Relaxed point defects in SiCGa3N3 (Pmn21)

Each is one defect in a periodic cell, named by the atoms that it adds and removes. Nearby atoms may have rearranged, and its site needn't be the most stable one. Unless it was free, the lattice is the bulk crystal's, which may come from another functional.

Si in place of one N atom (C12Ga36N35Si13, charge +5), loosely relaxed in r2SCAN:
96
Lattice="0 0 -10.295 9.4362 0 -5.1475 0 -10.9287 0" pbc="T T T"
Ga 9.434 -3.31 -13.802
C 6.258 -10.596 -13.641
N 7.849 -7.76 -13.456
N 6.312 -4.958 -13.433
N 8.031 -2.144 -13.19
Si 7.826 -0.33 -13.014
Ga 6.278 -8.725 -12.877
Ga 7.841 -5.952 -12.825
Ga 4.734 -5.937 -12.81
Ga 6.328 -3.163 -12.758
Si 9.432 -1.733 -11.782
C 4.728 -0.363 -11.051
C 7.975 -0.382 -11.079
C 1.578 -0.305 -11.039
N 3.168 -8.777 -10.898
N 6.315 -8.801 -10.892
N 1.626 -6.011 -10.908
N 4.729 -5.978 -10.872
N 7.855 -5.95 -10.881
N 3.159 -3.215 -10.848
N 6.291 -3.206 -10.824
Ga 1.649 -2.156 -10.48
Si 3.178 -10.464 -10.373
Si 6.262 -10.491 -10.352
Ga 1.605 -7.828 -10.25
Ga 4.727 -7.806 -10.252
Ga 4.701 -2.203 -10.26
Ga 7.851 -7.803 -10.243
Ga 3.16 -5.049 -10.222
Ga 6.268 -5.042 -10.219
Ga 7.72 -2.217 -10.118
C -0.001 -10.555 -8.489
C 3.179 -10.596 -8.493
C 6.3 -10.631 -8.485
N 0.001 -5.119 -8.382
N 1.589 -7.76 -8.309
N 4.722 -7.753 -8.314
N 7.861 -7.764 -8.319
N 3.126 -4.96 -8.286
N 6.274 -4.985 -8.293
N 4.67 -2.193 -8.278
N 7.865 -2.193 -8.21
N 1.412 -2.147 -8.053
Si 1.61 -0.333 -7.865
Si 4.722 -0.475 -7.782
Si 7.866 -0.424 -7.775
Ga 0.001 -8.684 -7.725
Ga 3.162 -8.724 -7.731
Ga 6.285 -8.74 -7.735
Ga 1.597 -5.952 -7.676
Ga 7.811 -5.962 -7.681
Ga 4.704 -5.939 -7.665
Ga 6.225 -3.19 -7.652
Ga 3.11 -3.164 -7.612
C 1.466 -0.378 -5.93
C 4.713 -0.363 -5.903
C 7.862 -0.303 -5.892
N 7.813 -6.012 -5.759
N 3.126 -8.801 -5.745
N 6.273 -8.776 -5.749
N 0.002 -8.733 -5.737
N 4.712 -5.978 -5.726
N 1.583 -5.95 -5.732
N 3.148 -3.206 -5.678
N 6.28 -3.217 -5.705
Ga 7.79 -2.157 -5.347
Si 3.178 -10.492 -5.206
Si 6.261 -10.464 -5.226
Si 0.002 -10.38 -5.148
Ga 1.589 -7.804 -5.097
Ga 4.714 -7.805 -5.103
Ga 7.837 -7.828 -5.101
Ga 3.171 -5.042 -5.071
Ga 6.28 -5.048 -5.074
Ga 4.739 -2.203 -5.113
Ga 0.001 -5.224 -5.019
Ga 1.72 -2.211 -4.977
C 0.002 -10.596 -3.308
C 3.14 -10.632 -3.338
N 1.58 -7.764 -3.174
N 4.719 -7.752 -3.165
N 0.002 -4.987 -3.125
N 3.165 -4.983 -3.146
N 1.577 -2.191 -3.068
N 4.768 -2.192 -3.131
Ga 0.003 -8.708 -2.566
Ga 3.156 -8.74 -2.589
Si 4.716 -0.476 -2.634
Si 1.575 -0.426 -2.628
Ga 1.628 -5.962 -2.536
Ga 0.005 -3.189 -2.49
Ga 3.213 -3.189 -2.503
N 0.003 -8.749 -0.586
N 0.001 -3.235 -0.432
Si 0.003 -10.444 -0.08
Ga 0.002 -5.262 -0.054

Si in place of one N atom (C12Ga36N35Si13, charge -1), loosely relaxed in r2SCAN:
96
Lattice="0 0 -10.295 9.4362 0 -5.1475 0 -10.9287 0" pbc="T T T"
C 6.267 -10.588 -13.637
C 9.423 -10.6 -13.631
N 9.424 -5.037 -13.581
N 7.81 -2.141 -13.567
N 7.851 -7.758 -13.456
N 6.291 -4.968 -13.441
Ga 9.424 -3.148 -13.066
Si 7.84 -0.456 -12.963
Ga 6.274 -8.736 -12.879
Ga 9.423 -8.747 -12.875
Ga 4.713 -5.911 -12.82
Ga 7.874 -5.924 -12.828
Ga 6.304 -3.129 -12.823
C 1.557 -0.296 -11.06
C 4.685 -0.339 -11.063
C 7.806 -0.284 -11.077
N 3.136 -8.754 -10.886
N 6.226 -8.766 -10.891
N 9.423 -8.787 -10.884
N 7.797 -6.081 -10.888
N 1.59 -5.986 -10.885
N 4.696 -5.95 -10.879
N 3.105 -3.208 -10.894
N 6.161 -3.187 -10.89
Si 9.423 -3.239 -10.87
Si 3.132 -10.47 -10.368
Si 6.248 -10.471 -10.379
Si 9.424 -10.512 -10.382
Ga 1.556 -2.18 -10.383
Ga 7.818 -7.871 -10.257
Ga 6.293 -5.01 -10.268
Ga 4.635 -2.194 -10.302
Ga 1.563 -7.798 -10.246
Ga 4.694 -7.768 -10.249
Ga 9.424 -5.284 -10.161
Ga 3.128 -5.009 -10.235
Ga 7.662 -2.109 -10.238
C 3.145 -10.588 -8.489
C 6.269 -10.593 -8.491
C 9.423 -10.618 -8.493
N 1.599 -2.14 -8.42
N 1.562 -7.759 -8.309
N 7.843 -7.778 -8.314
N 4.704 -7.732 -8.307
N 3.119 -4.967 -8.292
N 6.275 -4.981 -8.322
N 4.69 -2.172 -8.316
N 9.425 -5.069 -8.212
N 7.791 -2.147 -8.242
Ga 9.422 -3.159 -7.781
Si 1.572 -0.455 -7.816
Si 4.708 -0.456 -7.799
Si 7.841 -0.436 -7.782
Ga 9.424 -8.754 -7.736
Ga 3.139 -8.737 -7.731
Ga 6.265 -8.743 -7.726
Ga 7.818 -5.962 -7.667
Ga 1.537 -5.926 -7.681
Ga 4.697 -5.91 -7.673
Ga 6.248 -3.159 -7.676
Ga 3.105 -3.128 -7.673
C 1.605 -0.283 -5.93
C 4.728 -0.339 -5.915
C 7.855 -0.296 -5.912
N 9.425 -3.189 -5.796
N 3.186 -8.767 -5.744
N 6.28 -8.752 -5.736
N 9.425 -8.75 -5.74
N 1.614 -6.082 -5.741
N 7.823 -5.985 -5.741
N 4.714 -5.949 -5.731
N 3.249 -3.188 -5.741
N 6.307 -3.209 -5.749
Si 3.165 -10.472 -5.232
Si 6.281 -10.469 -5.221
Si 9.424 -10.465 -5.217
Ga 9.425 -5.035 -5.202
Ga 4.777 -2.195 -5.154
Ga 7.857 -2.18 -5.236
Ga 1.592 -7.873 -5.109
Ga 4.718 -7.769 -5.104
Ga 7.852 -7.795 -5.098
Ga 3.114 -5.011 -5.118
Ga 6.283 -5.01 -5.089
Ga 1.75 -2.108 -5.091
C 3.142 -10.594 -3.345
N 1.569 -7.778 -3.167
N 4.71 -7.731 -3.161
N 3.134 -4.979 -3.172
N 4.718 -2.173 -3.168
N 1.615 -2.146 -3.093
Si 4.705 -0.457 -2.652
Ga 3.15 -8.743 -2.581
Si 1.57 -0.435 -2.635
Ga 1.596 -5.963 -2.516
Ga 3.159 -3.158 -2.527

Si in place of one N atom (C12Ga36N35Si13, charge -3), loosely relaxed in r2SCAN:
96
Lattice="0 0 -10.295 9.4362 0 -5.1475 0 -10.9287 0" pbc="T T T"
Ga 9.427 -4.987 -15.382
C 9.426 -10.695 -13.696
C 6.251 -10.587 -13.701
N 7.822 -7.681 -13.569
N 6.272 -4.959 -13.457
N 7.847 -2.21 -13.507
N 9.435 -4.964 -13.444
Si 7.786 -0.474 -13.027
Ga 6.321 -8.731 -12.861
Ga 9.407 -8.73 -12.904
Ga 4.712 -5.939 -12.834
Ga 7.852 -5.928 -12.83
Ga 6.285 -3.14 -12.816
Ga 9.428 -3.135 -12.821
C 7.533 -0.416 -11.204
Si 8.434 -9.698 -11.1
C 4.572 -0.383 -11.067
C 1.559 -0.367 -11.018
N 3.058 -8.77 -10.895
N 6.02 -8.817 -10.932
N 1.541 -5.932 -10.882
N 4.679 -5.949 -10.891
N 7.826 -5.876 -10.894
N 3.126 -3.211 -10.882
N 6.261 -3.18 -10.878
Si 3.08 -10.476 -10.359
Si 6.084 -10.488 -10.409
Ga 1.532 -7.776 -10.279
Ga 4.63 -7.781 -10.265
Ga 6.257 -5.003 -10.262
Ga 1.566 -2.208 -10.29
Ga 4.687 -2.204 -10.307
Ga 7.859 -2.137 -10.326
Ga 8.188 -7.671 -10.172
Ga 3.116 -5.02 -10.243
C 3.132 -10.594 -8.486
C 6.27 -10.603 -8.523
N 1.578 -7.729 -8.361
N 4.698 -7.725 -8.33
N 3.142 -4.975 -8.308
N 6.273 -4.955 -8.317
N 9.433 -4.941 -8.324
N 1.579 -2.209 -8.316
N 4.702 -2.169 -8.313
N 7.856 -2.173 -8.329
N 7.861 -7.694 -8.215
Ga 6.285 -8.72 -7.797
Si 1.564 -0.474 -7.792
Si 4.708 -0.439 -7.798
Si 7.871 -0.447 -7.827
Ga 3.129 -8.726 -7.727
Ga 4.714 -5.923 -7.681
Ga 7.86 -5.875 -7.673
Ga 3.144 -3.156 -7.661
Ga 6.28 -3.13 -7.695
Ga 1.567 -5.943 -7.643
C 1.753 -0.452 -5.937
C 4.755 -0.319 -5.93
C 7.845 -0.329 -5.94
N 3.226 -8.734 -5.784
N 6.297 -8.75 -5.794
N 6.291 -3.177 -5.756
N 9.429 -3.177 -5.751
N 9.413 -8.77 -5.724
N 1.624 -5.911 -5.725
N 4.754 -5.947 -5.744
N 7.866 -5.905 -5.743
N 0 -3.154 -5.731
N 3.197 -3.201 -5.726
Si 6.292 -10.456 -5.265
Si 9.419 -10.505 -5.238
Si 3.188 -10.442 -5.229
Ga 7.841 -7.762 -5.172
Ga 4.732 -2.162 -5.167
Ga 7.859 -2.182 -5.189
Ga 1.383 -7.924 -5.117
Ga 4.734 -7.78 -5.127
Ga 0.022 -5.01 -5.132
Ga 3.173 -5.019 -5.104
Ga 6.294 -4.987 -5.099
Ga 1.612 -2.217 -5.148
Si 0.719 -10.211 -4.889
C 3.155 -10.603 -3.329
C 0.065 -10.655 -3.194
N 4.721 -7.741 -3.189
N 3.156 -4.965 -3.159
N 4.72 -2.171 -3.17
N 1.593 -7.695 -3.086
N 1.595 -2.187 -3.15
Si 4.707 -0.448 -2.652
Ga 0.023 -8.722 -2.567
Ga 3.138 -8.724 -2.6
Si 1.613 -0.48 -2.571
Ga 1.568 -5.898 -2.536
Ga 3.16 -3.154 -2.527
Ga 0.002 -3.125 -2.545

Si in place of one N atom (C12Ga36N35Si13, charge +2, atomic moments summing to 1.9 μB), relaxed in r2SCAN:
96
Lattice="0 0 -10.295 9.4362 0 -5.1475 0 -10.9287 0" pbc="T T T"
C 6.284 -10.59 -13.632
N 7.864 -7.753 -13.458
N 7.824 -2.148 -13.519
N 6.299 -4.967 -13.442
Si 7.858 -0.436 -12.967
Ga 6.285 -8.73 -12.886
Ga 4.726 -5.922 -12.82
Ga 7.859 -5.937 -12.839
Ga 6.29 -3.144 -12.827
C 1.573 -0.304 -11.053
C 4.707 -0.335 -11.056
C 7.848 -0.293 -11.073
N 3.148 -8.752 -10.889
N 6.265 -8.757 -10.895
N 1.593 -5.975 -10.88
N 4.714 -5.953 -10.882
N 7.828 -6.018 -10.889
N 3.139 -3.206 -10.882
N 6.232 -3.192 -10.88
Si 3.149 -10.461 -10.366
Si 6.251 -10.45 -10.365
Ga 1.598 -2.169 -10.38
Ga 4.706 -7.773 -10.25
Ga 4.657 -2.183 -10.291
Ga 1.574 -7.8 -10.249
Ga 7.839 -7.848 -10.249
Ga 3.148 -5.019 -10.235
Ga 6.28 -5.022 -10.245
Ga 7.574 -2.033 -10.179
Ga 9.434 -5.338 -10.13
C 0.002 -10.598 -8.481
C 3.156 -10.59 -8.486
C 6.289 -10.595 -8.486
N -0.001 -5.022 -8.375
N 1.618 -2.148 -8.374
N 1.574 -7.752 -8.311
N 7.862 -7.756 -8.316
N 4.719 -7.736 -8.312
N 3.138 -4.967 -8.294
N 6.288 -4.976 -8.312
N 4.717 -2.172 -8.307
N 7.835 -2.159 -8.253
Ga 0.002 -3.14 -8.123
Si 4.72 -0.45 -7.793
Si 1.583 -0.436 -7.82
Si 7.863 -0.418 -7.773
Ga 0.001 -8.735 -7.734
Ga 3.154 -8.73 -7.74
Ga 6.281 -8.731 -7.727
Ga 7.822 -5.952 -7.659
Ga 1.576 -5.936 -7.691
Ga 4.712 -5.923 -7.674
Ga 6.262 -3.168 -7.663
Ga 3.15 -3.144 -7.681
C 1.594 -0.29 -5.928
C 4.734 -0.335 -5.909
C 7.867 -0.304 -5.905
Si 0.004 -3.164 -5.784
N 0.001 -8.765 -5.739
N 3.175 -8.757 -5.749
N 6.291 -8.752 -5.74
N 1.607 -6.016 -5.741
N 4.724 -5.952 -5.735
N 7.845 -5.977 -5.734
N 3.21 -3.192 -5.733
N 6.304 -3.207 -5.738
Si 0.002 -10.472 -5.213
Si 6.292 -10.461 -5.217
Si 3.191 -10.449 -5.219
Ga 7.841 -2.169 -5.231
Ga 1.6 -7.848 -5.104
Ga 4.733 -7.772 -5.104
Ga 7.864 -7.801 -5.102
Ga 3.157 -5.022 -5.096
Ga 6.291 -5.019 -5.088
Ga 4.787 -2.183 -5.144
Ga 1.869 -2.029 -5.034
C 0.002 -10.604 -3.336
C 3.152 -10.596 -3.34
N 1.577 -7.756 -3.171
N 4.72 -7.736 -3.166
N 3.15 -4.975 -3.163
N 4.724 -2.172 -3.16
N 0.002 -5.016 -3.098
N 1.607 -2.158 -3.109
Ga 0.002 -8.733 -2.58
Ga 3.157 -8.731 -2.581
Si 4.72 -0.45 -2.645
Si 1.578 -0.417 -2.626
Ga 1.616 -5.952 -2.51
Ga 3.179 -3.167 -2.514
Ga 0.003 -3.149 -2.548
N 0.002 -8.752 -0.592
N 0.002 -3.187 -0.58
Si 0.002 -10.461 -0.068
Ga 0 -5.058 -0.037

Si in place of one N atom (C12Ga36N35Si13, charge +4, atomic moments summing to 0.6 μB), loosely relaxed in r2SCAN:
96
Lattice="0 0 -10.295 9.4362 0 -5.1475 0 -10.9287 0" pbc="T T T"
C 6.264 -10.592 -13.638
N 7.864 -7.753 -13.455
N 7.793 -2.165 -13.544
N 6.287 -4.993 -13.448
N 9.435 -4.986 -13.445
Si 7.827 -0.441 -13.07
Ga 6.288 -8.733 -12.889
Ga 6.28 -3.174 -12.852
Ga 4.72 -5.954 -12.825
Ga 7.851 -5.936 -12.837
C 4.724 -0.359 -11.063
C 7.95 -0.402 -11.08
C 1.58 -0.328 -11.046
N 3.152 -8.773 -10.895
N 6.318 -8.803 -10.895
N 1.578 -5.978 -10.877
N 4.719 -5.996 -10.887
N 7.851 -5.954 -10.89
N 3.164 -3.233 -10.867
N 6.267 -3.227 -10.896
Si 3.157 -10.473 -10.377
Si 6.25 -10.487 -10.351
Ga 1.609 -2.204 -10.387
Ga 1.581 -7.804 -10.25
Ga 4.719 -7.816 -10.256
Ga 0 -5.065 -10.273
Ga 4.678 -2.209 -10.292
Ga 7.84 -7.796 -10.237
Ga 3.153 -5.054 -10.235
Ga 6.256 -5.054 -10.239
Ga 7.596 -2.247 -10.059
C 0.001 -10.599 -8.494
C 3.175 -10.592 -8.49
C 6.304 -10.622 -8.49
N 1.643 -2.167 -8.394
N 1.575 -7.752 -8.307
N 4.725 -7.766 -8.319
N 7.865 -7.751 -8.31
N 3.149 -4.991 -8.299
N 6.284 -4.99 -8.311
N 4.723 -2.19 -8.31
N 7.847 -2.19 -8.202
Ga -0.001 -3.134 -8.058
Si 1.611 -0.442 -7.921
Si 4.726 -0.474 -7.798
Si 7.86 -0.432 -7.757
Ga 0.002 -8.723 -7.746
Ga 3.152 -8.732 -7.743
Ga 6.29 -8.74 -7.733
Ga 4.716 -5.954 -7.678
Ga 1.584 -5.934 -7.689
Ga 7.833 -5.941 -7.659
Ga 3.158 -3.173 -7.701
Ga 6.236 -3.2 -7.633
Si 0 -1.579 -6.203
C 1.49 -0.402 -5.93
C 4.715 -0.361 -5.914
C 7.86 -0.328 -5.9
N 3.123 -8.803 -5.749
N 6.288 -8.773 -5.748
N 0.002 -8.728 -5.739
N 1.587 -5.954 -5.742
N 4.719 -5.997 -5.74
N 7.86 -5.979 -5.731
N 3.174 -3.226 -5.746
N 6.276 -3.234 -5.724
Si 3.193 -10.486 -5.203
Si 6.284 -10.474 -5.229
Ga 7.83 -2.205 -5.242
Si 0.002 -10.341 -5.117
Ga 1.6 -7.796 -5.092
Ga 4.723 -7.816 -5.108
Ga 7.859 -7.805 -5.103
Ga 3.182 -5.052 -5.089
Ga 6.285 -5.055 -5.089
Ga 4.764 -2.21 -5.142
Ga 0.001 -5.259 -5.011
Ga 1.852 -2.233 -4.913
C 0.002 -10.592 -3.301
C 3.137 -10.621 -3.342
N 4.716 -7.766 -3.171
N 1.577 -7.75 -3.165
N 3.153 -4.989 -3.162
N 4.714 -2.189 -3.161
N 0.002 -4.976 -3.147
N 1.596 -2.187 -3.057
Si 4.714 -0.474 -2.651
Ga 0.004 -8.706 -2.552
Ga 3.151 -8.74 -2.585
Si 1.582 -0.431 -2.61
Ga 1.606 -5.942 -2.509
Ga 0.005 -3.171 -2.486
Ga 3.202 -3.2 -2.482
N 0.002 -8.761 -0.582
N 0.002 -3.209 -0.548
Si 0.002 -10.472 -0.089

Si in place of one N atom (C12Ga36N35Si13, charge -2, atomic moments summing to 0.5 μB), loosely relaxed in r2SCAN:
96
Lattice="0 0 -10.295 9.4362 0 -5.1475 0 -10.9287 0" pbc="T T T"
Ga 9.423 -4.989 -15.382
C 9.434 -10.702 -13.708
C 6.26 -10.578 -13.696
N 7.814 -7.688 -13.571
N 6.27 -4.961 -13.453
N 7.85 -2.211 -13.51
N 9.426 -4.969 -13.44
Ga 9.393 -8.749 -12.964
Si 7.794 -0.483 -13.036
Ga 6.301 -8.717 -12.884
Ga 4.704 -5.926 -12.83
Ga 7.845 -5.932 -12.828
Ga 6.287 -3.138 -12.821
Ga 9.429 -3.138 -12.823
C 7.557 -0.383 -11.214
Si 8.513 -9.688 -11.112
C 4.601 -0.347 -11.068
C 1.578 -0.363 -11.02
N 3.071 -8.763 -10.893
N 6.08 -8.749 -10.907
N 1.543 -5.932 -10.875
N 4.678 -5.936 -10.888
N 7.814 -5.922 -10.882
N 3.138 -3.196 -10.881
N 6.279 -3.168 -10.882
Si 3.094 -10.47 -10.356
Si 6.122 -10.469 -10.403
Ga 1.532 -7.775 -10.28
Ga 4.616 -7.762 -10.258
Ga 6.256 -4.988 -10.261
Ga 9.428 -5.021 -10.27
Ga 1.571 -2.204 -10.286
Ga 4.7 -2.187 -10.312
Ga 7.868 -2.122 -10.331
Ga 7.886 -7.751 -10.178
Ga 3.115 -5.006 -10.239
C 3.142 -10.593 -8.483
C 6.282 -10.593 -8.522
N 1.562 -7.743 -8.351
N 4.686 -7.725 -8.324
N 3.128 -4.981 -8.3
N 6.267 -4.951 -8.319
N 9.426 -4.947 -8.322
N 1.582 -2.205 -8.308
N 4.706 -2.169 -8.319
N 7.864 -2.163 -8.334
N 7.828 -7.697 -8.219
Ga 6.261 -8.724 -7.765
Si 1.575 -0.474 -7.793
Si 4.72 -0.446 -7.804
Si 7.882 -0.44 -7.831
Ga 3.122 -8.731 -7.72
Ga 1.554 -5.95 -7.65
Ga 4.708 -5.919 -7.678
Ga 7.85 -5.873 -7.674
Ga 3.147 -3.157 -7.664
Ga 6.286 -3.125 -7.698
C 1.773 -0.442 -5.925
C 4.783 -0.34 -5.933
C 7.859 -0.33 -5.946
N 3.24 -8.754 -5.771
N 6.295 -8.754 -5.783
N 6.295 -3.184 -5.758
N 9.415 -8.767 -5.731
N 1.58 -5.963 -5.719
N 4.738 -5.951 -5.74
N 7.861 -5.91 -5.745
N 0 -3.163 -5.731
N 3.185 -3.218 -5.727
Si 6.308 -10.461 -5.264
Si 3.242 -10.467 -5.239
Si 9.432 -10.508 -5.249
Ga 7.842 -7.761 -5.178
Ga 4.732 -2.184 -5.166
Ga 7.864 -2.187 -5.194
Ga 1.433 -7.919 -5.113
Ga 4.737 -7.779 -5.118
Ga 3.147 -5.038 -5.103
Ga 6.287 -4.992 -5.099
Ga 1.612 -2.222 -5.145
Si 0.737 -10.224 -4.88
C 3.162 -10.598 -3.337
C 0.085 -10.636 -3.19
N 4.709 -7.733 -3.18
N 3.144 -4.963 -3.161
N 4.721 -2.165 -3.169
N 1.585 -7.692 -3.094
N 1.595 -2.183 -3.149
Si 4.716 -0.441 -2.654
Ga 0.006 -8.703 -2.576
Ga 3.133 -8.721 -2.598
Si 1.627 -0.482 -2.568
Ga 1.564 -5.895 -2.528
Ga 3.161 -3.151 -2.527
Ga 0.004 -3.127 -2.545
N 0.001 -3.179 -0.602

Si in place of one Ga atom (C12Ga35N36Si13, charge +1), relaxed in r2SCAN:
96
Lattice="0 0 -10.295 9.4362 0 -5.1475 0 -10.9287 0" pbc="T T T"
C 6.293 -10.597 -13.629
N 7.867 -7.74 -13.461
N 6.289 -4.968 -13.455
N 7.862 -2.177 -13.464
Ga 6.291 -8.737 -12.877
Si 7.865 -0.45 -12.94
Ga 4.713 -5.924 -12.827
Ga 7.856 -5.923 -12.85
Ga 6.285 -3.136 -12.82
C 1.563 -0.35 -11.054
C 4.715 -0.32 -11.057
C 7.865 -0.335 -11.055
N 6.293 -8.75 -10.882
N 3.126 -8.743 -10.886
N 4.688 -5.959 -10.88
N 7.865 -5.95 -10.911
N 3.145 -3.184 -10.89
N 6.286 -3.187 -10.878
N 1.438 -5.876 -10.832
Si 3.139 -10.477 -10.365
Si 6.293 -10.475 -10.366
Ga 7.865 -7.779 -10.253
Si 0.001 -5.008 -10.255
Ga 6.283 -5.011 -10.256
Ga 9.435 -5.009 -10.265
Ga 1.579 -2.209 -10.299
Ga 4.716 -2.182 -10.306
Ga 7.867 -2.199 -10.312
Ga 1.554 -7.784 -10.246
Ga 4.713 -7.793 -10.249
Ga 3.136 -4.989 -10.245
C 0.001 -10.598 -8.481
C 3.144 -10.597 -8.481
C 6.296 -10.598 -8.48
N 0 -4.973 -8.477
N 1.569 -7.74 -8.313
N 4.717 -7.744 -8.307
N 7.866 -7.725 -8.298
N 3.146 -4.968 -8.309
N 6.299 -4.976 -8.302
N 1.574 -2.177 -8.316
N 4.718 -2.17 -8.312
N 7.874 -2.181 -8.305
Si 1.574 -0.45 -7.793
Si 7.869 -0.454 -7.796
Si 4.721 -0.447 -7.794
Ga 0 -8.741 -7.725
Ga 3.146 -8.738 -7.729
Ga 6.293 -8.735 -7.735
Ga 1.58 -5.924 -7.7
Ga 4.721 -5.924 -7.68
Ga 7.879 -5.906 -7.682
Ga 0 -3.138 -7.707
Ga 3.152 -3.137 -7.673
Ga 6.289 -3.139 -7.687
C 7.875 -0.35 -5.907
C 1.573 -0.335 -5.907
C 4.722 -0.32 -5.909
N 1.571 -5.95 -5.761
N 0.001 -3.201 -5.771
N 0.001 -8.753 -5.732
N 3.146 -8.751 -5.734
N 6.312 -8.743 -5.739
N 4.749 -5.958 -5.733
N 7.999 -5.875 -5.684
N 3.152 -3.187 -5.731
N 6.293 -3.185 -5.743
Si 0.001 -10.478 -5.219
Si 3.145 -10.476 -5.219
Si 6.299 -10.477 -5.218
Ga 1.57 -2.199 -5.163
Ga 4.72 -2.183 -5.159
Ga 7.857 -2.209 -5.152
Ga 1.573 -7.779 -5.105
Ga 4.725 -7.792 -5.104
Ga 7.883 -7.784 -5.1
Ga 3.154 -5.011 -5.109
Ga 6.3 -4.988 -5.096
C 0 -10.596 -3.335
C 3.141 -10.598 -3.333
N 4.72 -7.744 -3.161
N 0 -4.968 -3.182
N 3.136 -4.975 -3.155
N 1.562 -2.181 -3.157
N 4.718 -2.17 -3.165
N 1.572 -7.726 -3.15
Ga 0.001 -8.737 -2.588
Ga 3.145 -8.735 -2.587
Si 1.569 -0.454 -2.648
Si 4.717 -0.447 -2.647
Ga 1.558 -5.907 -2.536
Ga 0 -3.159 -2.535
Ga 3.148 -3.138 -2.539
N 0.001 -8.757 -0.594
N 0.001 -3.34 -0.543
Si 0.001 -10.483 -0.069
